Relaxed structures from a DFT study of C at the Σ27 (115)[1-10] symmetric tilt grain boundary in fcc Cu

They can include metastable forms and reference structures, such as a clean host or a free molecule. Learned potentials proposed many of the starting structures, and made any amorphous part.

A bicrystal and its third vector (CCu216), relaxed in r2SCAN:
217
Lattice="7.5851 0 0 0 13.1378 -0.0061 -0.0001 -0.0115 25.0366" pbc="T T T"
Cu 2.515 7.581 0.29
Cu 5.047 7.581 0.29
Cu 7.574 7.581 0.289
Cu 1.253 2.95 0.706
Cu 6.309 2.95 0.706
Cu 3.781 2.952 0.705
Cu 1.253 5.512 1.003
Cu 3.781 5.516 1.008
Cu 6.309 5.512 1.003
Cu 2.517 10.695 0.967
Cu 5.046 10.695 0.967
Cu 7.574 10.699 0.964
Cu 1.253 12.781 1.394
Cu 3.781 12.779 1.396
Cu 6.309 12.781 1.394
Cu 1.251 8.714 2.064
Cu 3.781 8.712 2.062
Cu 6.312 8.714 2.064
Cu 2.518 1.591 2.278
Cu 5.044 1.591 2.279
Cu 7.574 1.592 2.28
Cu 2.518 4.09 2.626
Cu 5.045 4.09 2.626
Cu 7.574 4.092 2.626
Cu 2.514 6.673 3.009
Cu 5.049 6.673 3.009
Cu 7.574 6.674 3.006
Cu 1.252 10.973 3.099
Cu 3.782 10.973 3.099
Cu 6.311 10.973 3.099
Cu 1.253 0.136 3.814
Cu 3.781 0.136 3.817
Cu 6.31 0.136 3.814
Cu 1.254 2.546 4.23
Cu 3.781 2.544 4.232
Cu 6.309 2.546 4.23
Cu 7.574 9.15 4.206
Cu 2.516 9.15 4.2
Cu 5.047 9.15 4.2
Cu 1.253 4.973 4.601
Cu 3.782 4.972 4.604
Cu 6.311 4.973 4.601
Cu 1.254 7.33 5.24
Cu 3.782 7.329 5.223
Cu 6.311 7.33 5.24
Cu 2.515 11.638 5.169
Cu 5.049 11.638 5.169
Cu 7.574 11.636 5.17
Cu 2.515 0.914 5.815
Cu 5.049 0.914 5.815
Cu 7.575 0.91 5.814
Cu 2.519 3.292 6.243
Cu 5.045 3.292 6.243
Cu 7.575 3.281 6.247
Cu 1.254 9.88 6.273
Cu 3.782 9.886 6.258
Cu 6.31 9.88 6.273
Cu 2.519 5.671 6.674
Cu 5.046 5.672 6.674
Cu 7.575 5.661 6.67
Cu 1.254 12.394 7.249
Cu 3.782 12.399 7.246
Cu 6.311 12.394 7.249
Cu 2.534 8.091 7.299
Cu 5.031 8.091 7.299
Cu 7.575 8.09 7.297
Cu 1.254 1.603 7.891
Cu 3.783 1.61 7.886
Cu 6.311 1.603 7.891
Cu 1.257 4.029 8.26
Cu 3.783 4.036 8.255
Cu 6.309 4.029 8.26
Cu 2.525 10.606 8.332
Cu 5.04 10.606 8.332
Cu 7.575 10.617 8.342
Cu 1.291 6.437 8.665
Cu 3.783 6.443 8.683
Cu 6.275 6.437 8.665
Cu 3.783 8.748 9.405
Cu 1.306 8.79 9.385
Cu 6.261 8.79 9.385
Cu 2.521 13.04 9.495
Cu 5.045 13.04 9.494
Cu 7.576 13.054 9.499
Cu 2.52 2.469 9.87
Cu 5.047 2.469 9.87
Cu 7.576 2.493 9.873
C 7.576 7.392 9.865
Cu 2.537 4.95 10.22
Cu 5.03 4.95 10.22
Cu 7.576 4.982 10.225
Cu 1.256 11.01 10.484
Cu 3.783 10.998 10.479
Cu 6.311 11.01 10.483
Cu 3.784 6.9 11.142
Cu 1.324 6.874 11.205
Cu 6.243 6.874 11.206
Cu 1.255 1.06 11.511
Cu 3.784 1.056 11.513
Cu 6.312 1.06 11.511
Cu 7.576 8.969 11.541
Cu 2.54 9.012 11.562
Cu 5.027 9.013 11.562
Cu 1.254 3.611 11.792
Cu 3.784 3.591 11.799
Cu 6.313 3.611 11.792
Cu 7.576 12.138 12.248
Cu 2.521 12.134 12.251
Cu 5.046 12.134 12.251
Cu 2.53 5.534 12.843
Cu 5.037 5.534 12.843
Cu 7.576 5.543 12.853
Cu 1.247 10.167 13.236
Cu 6.32 10.167 13.236
Cu 3.784 10.182 13.264
Cu 2.517 2.441 13.497
Cu 5.05 2.441 13.497
Cu 7.576 2.445 13.493
Cu 3.783 7.626 13.529
Cu 1.259 7.613 13.569
Cu 6.308 7.612 13.569
Cu 1.254 0.354 13.917
Cu 3.784 0.352 13.922
Cu 6.314 0.354 13.917
Cu 1.256 4.418 14.614
Cu 3.783 4.41 14.617
Cu 6.311 4.418 14.614
Cu 2.513 11.544 14.812
Cu 5.055 11.544 14.812
Cu 7.576 11.543 14.811
Cu 2.521 9.043 15.172
Cu 5.046 9.043 15.172
Cu 7.576 9.043 15.17
Cu 1.255 2.157 15.628
Cu 3.783 2.152 15.631
Cu 6.311 2.157 15.628
Cu 2.524 6.454 15.559
Cu 5.042 6.455 15.558
Cu 7.576 6.454 15.563
Cu 1.254 13.001 16.349
Cu 3.783 12.996 16.348
Cu 6.312 13 16.349
Cu 2.518 3.975 16.745
Cu 5.048 3.975 16.745
Cu 7.575 3.977 16.744
Cu 1.255 10.592 16.768
Cu 3.783 10.594 16.769
Cu 6.312 10.592 16.768
Cu 1.254 8.156 17.143
Cu 3.783 8.157 17.148
Cu 6.311 8.156 17.143
Cu 2.519 1.5 17.708
Cu 5.047 1.5 17.708
Cu 7.576 1.502 17.706
Cu 1.255 5.795 17.783
Cu 3.782 5.794 17.789
Cu 6.31 5.795 17.783
Cu 2.519 12.23 18.354
Cu 5.047 12.23 18.354
Cu 7.575 12.23 18.354
Cu 1.253 3.259 18.811
Cu 3.782 3.262 18.808
Cu 6.311 3.259 18.811
Cu 2.518 9.847 18.778
Cu 5.047 9.847 18.778
Cu 7.575 9.845 18.778
Cu 2.517 7.462 19.212
Cu 5.047 7.462 19.212
Cu 7.575 7.46 19.211
Cu 1.253 0.756 19.795
Cu 3.782 0.755 19.795
Cu 6.312 0.756 19.795
Cu 2.517 5.043 19.866
Cu 5.047 5.043 19.866
Cu 7.574 5.043 19.864
Cu 1.254 11.538 20.423
Cu 3.782 11.536 20.422
Cu 6.31 11.538 20.423
Cu 1.253 9.102 20.787
Cu 3.782 9.1 20.786
Cu 6.31 9.102 20.787
Cu 2.519 2.553 20.878
Cu 5.045 2.553 20.878
Cu 7.574 2.552 20.881
Cu 1.252 6.689 21.21
Cu 3.781 6.688 21.211
Cu 6.311 6.689 21.21
Cu 1.253 4.396 21.946
Cu 3.781 4.396 21.948
Cu 6.309 4.396 21.946
Cu 2.518 0.101 22.037
Cu 5.046 0.101 22.037
Cu 7.574 0.102 22.037
Cu 2.518 10.648 22.39
Cu 5.045 10.648 22.39
Cu 7.574 10.65 22.391
Cu 2.517 8.151 22.737
Cu 5.045 8.151 22.737
Cu 7.574 8.152 22.737
Cu 1.254 2.146 23.017
Cu 3.781 2.145 23.018
Cu 6.308 2.146 23.017
Cu 1.252 6.221 23.641
Cu 3.781 6.221 23.645
Cu 6.31 6.221 23.641
Cu 1.254 12.045 24.032
Cu 3.781 12.045 24.033
Cu 6.308 12.045 24.032
Cu 2.517 4.147 24.083
Cu 5.045 4.147 24.083
Cu 7.574 4.144 24.081
Cu 1.252 9.504 24.309
Cu 3.781 9.503 24.309
Cu 6.31 9.504 24.309
Cu 2.517 0.962 24.754
Cu 5.045 0.962 24.754
Cu 7.574 0.962 24.753
